Relaxed structures from a DFT study of interstitial H in amorphous In-Ga-Zn oxide (In:Ga:Zn = 4:2:3)

They can include metastable forms and reference structures, such as a clean host or a free molecule. Learned potentials proposed many of the starting structures, and made any amorphous part.

A periodic cell (Ga16HIn32O96Zn24, charge -1), relaxed in r2SCAN:
169
Lattice="12.8314 0 0 0 12.8314 0 0 0 12.8314" pbc="T T T"
O 4.853 2.727 0.078
O 11.763 1.518 0.156
Zn 7.317 9.45 0.188
In 6.802 1.787 0.306
O 5.469 10.301 0.288
O 2.218 9.255 0.444
O 0.739 12.237 0.35
O 9.594 12.521 0.434
O 12.389 4.436 0.512
Zn 4.115 8.946 0.594
O 8.702 2.73 0.732
O 6.354 5.611 0.742
Zn 8.409 6.14 0.791
O 2.021 2.315 0.871
In 1.754 4.339 1.087
O 1.969 6.455 1.065
In 3.741 1.118 1.162
O 7.863 7.917 1.204
Zn 0.534 1.214 1.271
Zn 5.256 4.138 1.445
O 11.755 7.101 1.417
O 5.807 0.424 1.478
In 10.274 1.519 1.633
Zn 11.348 9.08 1.651
In 1.686 10.842 1.651
O 7.676 10.636 1.762
O 9.109 5.081 2.232
O 4.69 7.847 2.225
O 3.558 11.683 2.169
In 11.324 5.014 2.349
Zn 6.411 7.012 2.258
In 5.718 11.254 2.253
O 6.53 3.042 2.415
Zn 3.473 6.374 2.406
In 9.356 11.584 2.389
O 3.618 4.458 2.475
O 11.166 12.604 2.481
O 0.306 9.398 2.585
Ga 8.33 3.332 2.742
In 0.777 7.331 2.704
H 0.35 1.292 2.857
O 10.954 3.035 2.967
O 0.576 5.16 3.036
Zn 8.085 8.92 2.952
O 9.998 9.582 3.004
O 8.69 1.45 3.201
O 3.904 1.47 3.297
Zn 5.916 1.389 3.449
O 1.191 11.801 3.526
O 6.165 9.622 3.735
O 7.656 7.101 3.825
Ga 12.447 12.799 3.768
O 2.601 7.338 3.949
O 10.823 6.241 4.022
Zn 3.571 3.208 4.067
Ga 9.019 5.902 4.126
In 4.398 8.549 4.211
O 5.567 12.31 4.169
In 3.353 12.352 4.21
O 8.624 11.705 4.379
O 1.714 2.829 4.5
O 8.751 4.051 4.478
In 0.562 10.069 4.647
Ga 0.802 4.382 4.666
O 3.058 10.141 4.815
O 0.147 7.875 4.875
O 11.687 11.35 4.944
Ga 8.27 0.644 5.031
In 10.589 2.766 5.049
Zn 10.043 10.194 4.954
O 12.342 1.185 5.218
O 6.871 1.992 5.213
O 5.338 7.035 5.282
In 6.784 10.902 5.34
O 12.068 4.136 5.616
Ga 1.234 1.609 5.782
O 2.194 0.076 5.874
O 4.311 3.511 5.919
Zn 5.081 5.291 5.944
In 11.283 7.017 5.921
O 9.793 1.08 5.956
Zn 7.704 3.571 6.049
O 1.785 5.206 6.006
In 1.792 7.245 6.018
O 8.219 9.398 6.023
O 9.142 6.609 6.058
In 7.176 7.495 6.179
Zn 11.26 12.669 6.412
O 11.013 9.054 6.531
Ga 3.406 9.978 6.65
O 5.246 10.347 6.628
O 7.367 12.588 6.564
Zn 5.621 1.933 6.695
O 1.047 10.214 6.697
O 6.893 5.176 6.765
O 3.382 8.15 6.933
O 9.476 3.508 7.014
O 4.439 0.651 7.413
O 1.306 2.505 7.424
In 2.882 4.071 7.517
Zn 9.339 5.385 7.524
Ga 12.545 9.357 7.628
Zn 9.408 9.524 7.603
Zn 1.681 12.01 7.583
In 12.508 4.047 7.653
O 0.468 7.688 7.733
O 11.316 5.851 7.803
O 10.085 11.559 7.816
O 4.387 5.528 7.905
O 12.601 12.661 7.926
Ga 8.407 12.295 8.041
O 6.174 7.802 8.238
O 3.199 10.898 8.221
Ga 4.365 7.338 8.335
In 5.289 11.667 8.277
O 6.411 2.679 8.457
O 11.683 2.398 8.592
O 1.284 4.977 8.736
In 9.622 2.602 8.843
In 6.316 4.747 8.796
O 7.274 11.083 8.82
Ga 3.742 1.309 8.994
Ga 0.347 1.323 9.11
O 2.117 0.447 9.247
O 8.44 0.919 9.191
O 8.443 5.011 9.214
O 8.989 8.556 9.205
O 11.876 9.909 9.24
Ga 11.507 11.745 9.228
O 3.538 3.085 9.441
In 12.732 6.585 9.38
O 3.301 7.743 9.77
In 6.959 9.187 9.778
O 5.183 0.481 9.9
Zn 3.197 9.681 9.86
Ga 6.806 1.509 9.96
O 5.101 10.327 10.148
Zn 1.763 3.926 10.308
In 8.964 6.635 10.37
O 12.539 12.767 10.509
O 0.787 2.347 10.647
O 12.164 5.029 10.681
O 5.453 5.133 10.655
O 1.704 10.461 10.717
O 10.266 11.603 10.674
In 10.282 9.476 10.828
O 10.053 2.795 10.871
O 10.809 7.453 10.923
O 7.18 7.46 11.12
O 7.177 2.856 11.24
O 0.697 7.448 11.248
In 1.728 12.447 11.222
Zn 4.337 3.689 11.307
O 8.236 10.021 11.46
O 7.001 0.211 11.64
In 11.971 3.124 11.62
In 5.244 11.828 11.635
Zn 8.569 11.965 11.644
In 2.648 6.836 11.685
O 2.635 4.717 11.839
Ga 8.757 3.591 11.856
Ga 5.908 6.395 11.903
Zn 0.706 9.367 11.918
O 9.205 5.348 12.083
O 3.51 12.811 12.216
In 11.983 6.341 12.319
O 4.473 7.405 12.332
In 11.533 12.196 12.395
O 11.668 9.91 12.612

A periodic cell (Ga16HIn32O96Zn24, charge -1), relaxed in HSE06:
169
Lattice="12.8314 0 0 0 12.8314 0 0 0 12.8314" pbc="T T T"
O 11.752 1.546 0.135
O 4.865 2.727 0.083
Zn 7.308 9.444 0.186
In 6.793 1.768 0.295
O 5.454 10.307 0.294
O 0.749 12.245 0.351
O 9.617 12.522 0.439
O 12.391 4.472 0.486
O 2.196 9.283 0.46
Zn 4.093 8.954 0.593
O 8.682 2.697 0.708
O 6.318 5.635 0.753
Zn 8.377 6.119 0.815
O 2.033 2.335 0.887
In 1.758 4.351 1.072
O 1.955 6.454 1.057
In 3.744 1.125 1.158
Zn 0.528 1.239 1.243
O 7.851 7.914 1.216
O 11.776 7.103 1.437
O 5.8 0.429 1.479
Zn 5.267 4.132 1.455
In 10.274 1.523 1.617
Zn 11.363 9.085 1.652
In 1.672 10.851 1.67
O 7.673 10.655 1.751
O 9.112 5.059 2.24
O 4.678 7.858 2.233
In 5.72 11.26 2.248
O 3.549 11.676 2.177
In 11.33 5.02 2.34
Zn 6.402 7.029 2.273
O 6.537 3.045 2.433
Zn 3.456 6.388 2.395
In 9.355 11.586 2.383
O 3.62 4.474 2.462
O 11.149 12.619 2.489
O 0.312 9.385 2.609
In 0.777 7.328 2.71
H 0.364 1.266 2.847
Ga 8.331 3.323 2.752
O 10.976 3.039 2.931
Zn 8.089 8.923 2.943
O 0.571 5.165 3.033
O 9.993 9.596 2.994
O 8.718 1.469 3.207
O 3.906 1.461 3.287
Zn 5.916 1.385 3.452
O 1.177 11.774 3.542
O 6.169 9.628 3.731
O 7.671 7.086 3.832
Ga 12.443 12.783 3.761
Zn 3.561 3.206 4.037
O 10.825 6.218 4.027
O 2.594 7.343 3.95
Ga 9.025 5.883 4.139
In 4.403 8.552 4.205
In 3.362 12.339 4.201
O 5.564 12.3 4.16
O 8.612 11.719 4.359
O 1.712 2.837 4.478
O 8.782 4.033 4.488
Ga 0.8 4.384 4.658
In 0.525 10.057 4.658
O 3.088 10.136 4.82
O 0.146 7.865 4.894
O 11.664 11.337 4.943
Ga 8.281 0.647 5.039
In 10.604 2.745 4.993
Zn 10.016 10.199 4.951
O 12.361 1.159 5.208
O 6.885 1.987 5.226
O 5.351 7.058 5.281
In 6.788 10.902 5.331
O 12.075 4.078 5.597
Ga 1.251 1.608 5.753
O 2.218 0.081 5.856
O 9.812 1.1 5.944
O 4.302 3.526 5.897
Zn 5.092 5.303 5.942
In 11.279 7.008 5.906
O 1.756 5.217 6.014
In 1.798 7.252 6.013
O 8.232 9.396 6.018
Zn 7.74 3.568 6.072
O 9.151 6.593 6.07
In 7.193 7.484 6.17
Zn 11.272 12.668 6.415
O 7.399 12.57 6.55
O 11.027 9.017 6.554
Ga 3.444 9.971 6.641
O 5.268 10.367 6.634
Zn 5.606 1.958 6.69
O 6.887 5.174 6.746
O 1.02 10.207 6.687
O 3.387 8.148 6.928
O 9.481 3.512 7.067
O 4.452 0.652 7.424
O 1.342 2.515 7.38
In 2.892 4.067 7.487
In 12.529 3.998 7.617
Zn 9.396 5.392 7.568
Ga 12.553 9.331 7.646
Zn 9.424 9.491 7.612
Zn 1.677 12.002 7.554
O 11.393 5.833 7.755
O 0.535 7.696 7.77
O 10.088 11.557 7.825
O 4.386 5.524 7.9
O 12.605 12.639 7.943
Ga 8.404 12.269 8.041
O 6.173 7.814 8.231
O 3.196 10.896 8.198
Ga 4.373 7.333 8.325
In 5.281 11.67 8.281
O 6.407 2.704 8.447
O 11.713 2.363 8.571
O 1.293 4.905 8.746
In 9.667 2.521 8.82
In 6.335 4.771 8.782
O 7.254 11.083 8.812
Ga 3.741 1.299 8.995
O 8.423 0.908 9.174
Ga 0.333 1.279 9.159
O 8.405 5.144 9.206
O 8.99 8.575 9.238
Ga 11.512 11.714 9.232
O 2.115 0.456 9.275
In 0.006 6.51 9.34
O 11.864 9.886 9.25
O 3.555 3.075 9.432
O 3.308 7.728 9.762
In 6.953 9.202 9.77
Zn 3.202 9.67 9.838
O 5.186 0.483 9.896
Ga 6.793 1.517 9.93
O 5.094 10.344 10.144
Zn 1.839 3.841 10.297
In 8.91 6.677 10.445
O 12.561 12.736 10.517
O 0.733 2.368 10.654
O 12.055 5.106 10.665
O 5.481 5.15 10.651
O 1.721 10.445 10.717
O 10.277 11.617 10.682
O 10.047 2.825 10.835
In 10.249 9.509 10.866
O 7.155 2.829 11.224
O 0.685 7.441 11.224
O 7.124 7.523 11.151
O 10.631 7.528 11.195
In 1.748 12.409 11.234
Zn 4.383 3.708 11.31
O 8.211 10.053 11.461
O 6.986 0.2 11.649
In 11.946 3.185 11.61
In 5.247 11.823 11.638
In 2.632 6.822 11.666
Zn 8.57 11.979 11.668
Ga 8.728 3.565 11.835
O 2.642 4.717 11.823
Ga 5.88 6.418 11.913
Zn 0.703 9.374 11.921
O 9.095 5.317 12.085
O 3.521 12.814 12.217
In 11.977 6.39 12.32
O 4.427 7.399 12.342
In 11.547 12.208 12.398
O 11.688 9.955 12.631

A periodic cell (Ga16HIn32O96Zn24, charge -1), relaxed in r2SCAN:
169
Lattice="12.8314 0 0 0 12.8314 0 0 0 12.8314" pbc="T T T"
O 4.791 2.694 0.215
Zn 7.228 9.325 0.192
O 6.442 5.211 0.311
O 5.427 10.282 0.304
O 0.719 12.263 0.261
In 6.739 1.802 0.38
O 12.388 4.463 0.385
O 2.208 9.337 0.39
Zn 0.579 1.381 0.548
O 9.577 12.544 0.454
Zn 4.088 8.901 0.606
O 8.668 2.729 0.749
Zn 8.198 6.064 0.799
O 1.955 6.504 1.038
In 1.718 4.372 1.075
In 3.718 1.07 1.219
O 1.982 2.306 1.162
O 7.546 7.787 1.303
O 11.784 7.127 1.435
O 5.774 0.346 1.467
In 10.312 1.589 1.557
Zn 5.335 4.253 1.626
Zn 11.383 9.096 1.643
In 1.663 10.9 1.622
O 7.693 10.589 1.736
O 9.076 5.107 2.248
O 3.529 11.693 2.206
In 11.302 5.067 2.274
O 4.649 7.912 2.252
In 5.717 11.218 2.262
O 6.549 2.9 2.416
O 3.506 4.464 2.378
Zn 3.496 6.386 2.367
In 9.373 11.586 2.357
O 11.241 12.673 2.394
Zn 6.324 6.875 2.632
O 0.35 9.428 2.594
Ga 8.306 3.367 2.734
In 0.79 7.336 2.707
O 11.139 3.057 2.842
Zn 8.069 8.919 2.891
O 0.545 5.175 2.997
H 5.867 5.378 3.026
O 10.017 9.612 2.973
O 3.878 1.472 3.336
O 8.914 1.574 3.296
Zn 5.849 1.39 3.536
O 1.127 11.904 3.475
O 6.133 9.663 3.752
Ga 12.301 12.608 3.836
Zn 3.447 3.256 3.965
O 10.851 6.232 4.023
O 2.604 7.287 3.972
O 7.807 7.26 3.974
Ga 9.05 5.923 4.166
In 4.351 8.594 4.222
O 5.548 12.322 4.199
In 3.344 12.377 4.237
O 8.594 11.752 4.329
O 1.595 2.794 4.41
O 8.77 4.068 4.473
Ga 0.667 4.337 4.609
In 0.613 10.051 4.652
O 2.964 10.159 4.816
In 10.539 2.684 4.868
O 0.156 7.896 4.876
Ga 8.325 0.656 5.011
Zn 9.971 10.092 4.962
O 11.622 11.25 4.973
O 12.3 1.125 5.085
O 6.928 1.973 5.208
O 5.382 7.14 5.269
In 6.761 10.918 5.354
O 11.958 4.01 5.566
Ga 1.17 1.583 5.712
O 4.13 3.708 5.723
Zn 5.049 5.362 5.814
O 2.156 0.07 5.878
In 11.303 7 5.919
O 9.808 1.083 6.003
Zn 7.698 3.605 6.034
In 1.791 7.187 6
O 8.259 9.474 6.044
O 1.495 5.168 6.066
O 9.174 6.594 6.131
In 7.22 7.516 6.193
Zn 11.219 12.642 6.435
O 11.023 9.009 6.571
O 5.183 10.362 6.599
O 7.369 12.632 6.598
O 6.835 5.178 6.702
Ga 3.34 9.974 6.657
O 1.007 10.246 6.716
Zn 6.048 1.484 6.855
O 3.354 8.147 6.914
O 9.426 3.504 7.051
O 4.492 0.55 7.375
O 1.212 2.451 7.366
In 2.853 4.046 7.4
In 12.484 3.992 7.585
Zn 9.392 5.373 7.596
Zn 9.44 9.484 7.646
Zn 1.641 12.02 7.585
O 11.391 5.832 7.747
Ga 12.548 9.333 7.661
O 4.337 5.541 7.8
O 0.548 7.703 7.754
O 10.063 11.535 7.826
O 12.551 12.692 7.916
Ga 8.387 12.241 8.092
O 6.154 7.832 8.221
O 3.147 10.869 8.245
Ga 4.357 7.314 8.303
In 5.226 11.568 8.339
O 6.518 2.6 8.47
In 6.251 4.694 8.698
O 11.668 2.474 8.785
In 9.54 2.556 8.832
O 1.289 4.828 8.795
O 7.232 11.018 8.792
Ga 3.765 1.278 8.907
Ga 0.33 1.328 9.139
O 2.107 0.458 9.218
O 3.565 3.054 9.234
O 8.353 5.081 9.213
O 8.987 8.547 9.243
Ga 11.484 11.732 9.224
O 8.423 0.838 9.258
In 0.06 6.48 9.315
O 11.828 9.896 9.252
O 3.3 7.685 9.766
In 6.937 9.155 9.791
O 5.149 0.449 9.903
Zn 3.177 9.607 9.861
Ga 6.788 1.458 10.036
O 5.059 10.304 10.188
Zn 1.997 3.742 10.288
In 8.948 6.616 10.443
O 5.306 5.176 10.487
O 12.546 12.734 10.477
O 11.833 5.186 10.561
O 1.628 10.37 10.621
O 0.783 2.342 10.737
O 10.219 11.625 10.677
O 9.877 2.818 10.858
In 10.2 9.52 10.863
O 7.14 7.482 11.135
In 1.75 12.329 11.132
O 0.672 7.402 11.217
O 7.032 2.859 11.28
O 10.548 7.585 11.315
In 11.843 3.249 11.379
Zn 4.54 3.792 11.539
O 8.151 10.04 11.505
O 6.959 0.223 11.675
In 2.636 6.782 11.682
In 5.214 11.82 11.686
Zn 8.515 11.961 11.704
Ga 5.875 6.349 11.808
Ga 8.61 3.634 11.882
O 2.664 4.657 11.861
Zn 0.676 9.332 11.912
O 9.194 5.332 12.142
O 3.449 12.785 12.234
In 11.917 6.384 12.3
O 4.454 7.314 12.389
In 11.499 12.177 12.364
O 11.686 9.964 12.639
O 11.653 1.558 12.777

A periodic cell (Ga16HIn32O96Zn24, charge -1), relaxed in HSE06:
169
Lattice="12.8314 0 0 0 12.8314 0 0 0 12.8314" pbc="T T T"
O 4.801 2.716 0.193
Zn 7.224 9.325 0.203
O 6.416 5.262 0.348
O 5.423 10.26 0.313
O 0.706 12.241 0.271
In 6.733 1.795 0.354
O 12.375 4.478 0.395
O 2.197 9.342 0.411
O 9.602 12.518 0.467
Zn 0.576 1.344 0.569
Zn 4.078 8.891 0.609
O 8.666 2.703 0.734
Zn 8.198 6.05 0.807
O 1.932 6.497 1.037
O 1.971 2.321 1.133
In 1.712 4.38 1.063
O 5.681 0.232 1.181
In 3.712 1.107 1.179
O 7.57 7.786 1.315
O 11.779 7.116 1.433
In 10.304 1.572 1.556
Zn 5.337 4.232 1.622
In 1.658 10.89 1.636
Zn 11.383 9.086 1.65
O 7.684 10.608 1.75
In 5.709 11.23 2.246
O 3.518 11.662 2.227
O 9.071 5.08 2.253
In 11.296 5.066 2.281
O 4.655 7.89 2.258
O 6.553 2.836 2.396
O 3.5 4.467 2.353
Zn 3.474 6.388 2.362
In 9.372 11.577 2.368
O 11.221 12.68 2.426
Zn 6.328 6.858 2.626
O 0.349 9.409 2.611
Ga 8.307 3.345 2.733
In 0.783 7.329 2.71
O 11.118 3.054 2.823
Zn 8.061 8.916 2.894
O 0.53 5.182 2.999
O 10.008 9.615 2.973
H 5.878 5.343 3.061
O 3.893 1.472 3.294
O 8.908 1.566 3.292
O 1.113 11.876 3.48
Zn 5.828 1.464 3.65
O 6.107 9.692 3.756
Ga 12.296 12.586 3.849
Zn 3.428 3.263 3.939
O 10.838 6.215 4.03
O 7.804 7.246 3.982
O 2.589 7.304 3.969
O 5.575 12.358 4.145
Ga 9.041 5.907 4.178
In 4.35 8.589 4.204
In 3.357 12.367 4.214
O 8.596 11.758 4.332
O 1.584 2.797 4.369
O 8.776 4.05 4.473
Ga 0.677 4.345 4.606
In 0.614 10.038 4.659
In 10.562 2.679 4.838
O 2.986 10.153 4.831
O 0.148 7.888 4.892
Ga 8.342 0.659 5.017
Zn 9.968 10.092 4.966
O 11.622 11.239 4.984
O 12.326 1.109 5.085
O 6.944 1.981 5.248
O 5.378 7.171 5.288
In 6.76 10.932 5.344
O 11.972 3.986 5.554
Ga 1.196 1.59 5.685
O 4.112 3.735 5.693
O 2.196 0.085 5.85
Zn 5.058 5.374 5.814
In 11.293 6.991 5.915
O 9.834 1.105 5.981
O 1.507 5.185 6.045
In 1.786 7.2 6.003
O 8.248 9.473 6.043
Zn 7.726 3.621 6.059
O 9.17 6.587 6.137
In 7.221 7.517 6.193
Zn 11.235 12.65 6.443
O 11.015 8.986 6.577
O 5.205 10.422 6.616
O 7.394 12.633 6.587
O 6.829 5.187 6.702
Ga 3.392 9.97 6.658
O 0.984 10.248 6.708
Zn 6.079 1.47 6.906
O 3.348 8.148 6.922
O 9.419 3.514 7.097
O 1.261 2.48 7.313
O 4.509 0.554 7.421
In 2.865 4.052 7.384
In 12.511 3.974 7.56
Zn 9.411 5.383 7.627
Zn 9.434 9.47 7.648
Zn 1.655 12.02 7.558
O 11.416 5.812 7.725
Ga 12.544 9.321 7.654
O 4.343 5.54 7.807
O 0.551 7.701 7.767
O 10.065 11.539 7.829
O 12.56 12.672 7.931
Ga 8.386 12.23 8.091
O 6.144 7.868 8.226
O 3.151 10.861 8.237
Ga 4.362 7.314 8.303
In 5.214 11.584 8.388
O 6.508 2.622 8.487
O 11.696 2.433 8.707
In 6.266 4.711 8.7
In 9.603 2.504 8.816
O 1.284 4.832 8.764
O 7.221 11.033 8.798
Ga 3.761 1.288 8.937
O 2.099 0.465 9.226
O 8.425 0.852 9.219
Ga 0.316 1.296 9.171
O 3.546 3.063 9.242
O 8.321 5.176 9.212
O 11.819 9.88 9.243
Ga 11.489 11.708 9.224
In 0.057 6.463 9.301
O 8.971 8.57 9.264
O 3.325 7.692 9.775
In 6.925 9.186 9.805
O 5.142 0.488 9.945
Zn 3.205 9.618 9.876
Ga 6.799 1.467 10.033
O 5.066 10.366 10.233
Zn 1.96 3.743 10.261
O 5.331 5.178 10.493
In 8.897 6.655 10.48
O 12.551 12.714 10.488
O 11.879 5.185 10.58
O 1.638 10.356 10.63
O 0.742 2.355 10.727
O 10.238 11.611 10.681
O 9.915 2.848 10.827
In 10.2 9.512 10.868
In 1.746 12.3 11.128
O 0.671 7.394 11.208
O 7.099 7.519 11.157
O 7.057 2.858 11.281
O 10.529 7.578 11.324
In 11.85 3.268 11.431
Zn 4.501 3.796 11.501
O 8.171 10.031 11.521
O 7.009 0.233 11.626
In 2.623 6.772 11.66
Zn 8.531 11.946 11.716
O 2.635 4.661 11.838
Ga 5.852 6.359 11.818
In 5.229 11.882 11.78
Ga 8.632 3.616 11.868
Zn 0.683 9.323 11.919
O 9.166 5.324 12.131
O 3.406 12.795 12.227
In 11.921 6.399 12.296
O 4.414 7.297 12.395
In 11.503 12.159 12.366
O 11.684 9.956 12.641
O 11.65 1.553 12.791
